Relaxed crystal structures

GdPt2Si2 (P4/nmm), relaxed in r2SCAN:
{"group": "P4/nmm", "origin": 2, "cell": {"a": 4.199, "c": 9.827}, "sites": [["Gd", "2c", 0.25, 0.25, 0.2543], ["Pt", "2a", 0.75, 0.25, 0], ["Pt", "2c", 0.25, 0.25, 0.6231], ["Si", "2b", 0.75, 0.25, 0.5], ["Si", "2c", 0.25, 0.25, 0.8672]]}

CaPt2Si2 (P4/nmm), relaxed in r2SCAN:
{"group": "P4/nmm", "origin": 2, "cell": {"a": 4.181, "c": 9.94}, "sites": [["Ca", "2c", 0.25, 0.25, 0.2549], ["Pt", "2a", 0.75, 0.25, 0], ["Pt", "2c", 0.25, 0.25, 0.6264], ["Si", "2b", 0.75, 0.25, 0.5], ["Si", "2c", 0.25, 0.25, 0.8686]]}

YPt2Ge2 (P4/nmm), relaxed in r2SCAN:
{"group": "P4/nmm", "origin": 2, "cell": {"a": 4.288, "c": 10.024}, "sites": [["Y", "2c", 0.25, 0.25, 0.2495], ["Pt", "2a", 0.75, 0.25, 0], ["Pt", "2c", 0.25, 0.25, 0.6258], ["Ge", "2b", 0.75, 0.25, 0.5], ["Ge", "2c", 0.25, 0.25, 0.8674]]}

YPt2Ge2 (I4/mmm), relaxed in r2SCAN:
{"group": "I4/mmm", "cell": {"a": 4.323, "c": 9.888}, "sites": [["Y", "2a", 0, 0, 0], ["Pt", "4d", 0, 0.5, 0.25], ["Ge", "4e", 0, 0, 0.377]]}

YPd2Ge2 (I4/mmm), relaxed in r2SCAN:
{"group": "I4/mmm", "cell": {"a": 4.232, "c": 10.155}, "sites": [["Y", "2a", 0, 0, 0], ["Pd", "4d", 0, 0.5, 0.25], ["Ge", "4e", 0, 0, 0.3807]]}

GdPt2Ga2 (P4/nmm), relaxed in r2SCAN:
{"group": "P4/nmm", "origin": 2, "cell": {"a": 4.141, "c": 10.753}, "sites": [["Gd", "2c", 0.25, 0.25, 0.2544], ["Pt", "2a", 0.75, 0.25, 0], ["Pt", "2c", 0.25, 0.25, 0.638], ["Ga", "2b", 0.75, 0.25, 0.5], ["Ga", "2c", 0.25, 0.25, 0.866]]}

YPt2Si2 (I4/mmm), relaxed in r2SCAN:
{"group": "I4/mmm", "cell": {"a": 4.171, "c": 9.829}, "sites": [["Y", "2a", 0, 0, 0], ["Pt", "4d", 0, 0.5, 0.25], ["Si", "4e", 0, 0, 0.3814]]}

GdPt2Si2 (I4/mmm), relaxed in r2SCAN:
{"group": "I4/mmm", "cell": {"a": 4.188, "c": 9.855}, "sites": [["Gd", "2a", 0, 0, 0], ["Pt", "4d", 0, 0.5, 0.25], ["Si", "4e", 0, 0, 0.3806]]}

CaPt2Si2 (I4/mmm), no spin, relaxed in r2SCAN:
{"group": "I4/mmm", "cell": {"a": 4.211, "c": 9.833}, "sites": [["Ca", "2a", 0, 0, 0], ["Pt", "4d", 0, 0.5, 0.25], ["Si", "4e", 0, 0, 0.3768]]}

CaPt2Si2 (I4/mmm), relaxed in r2SCAN:
{"group": "I4/mmm", "cell": {"a": 4.211, "c": 9.833}, "sites": [["Ca", "2a", 0, 0, 0], ["Pt", "4d", 0, 0.5, 0.25], ["Si", "4e", 0, 0, 0.3768]]}
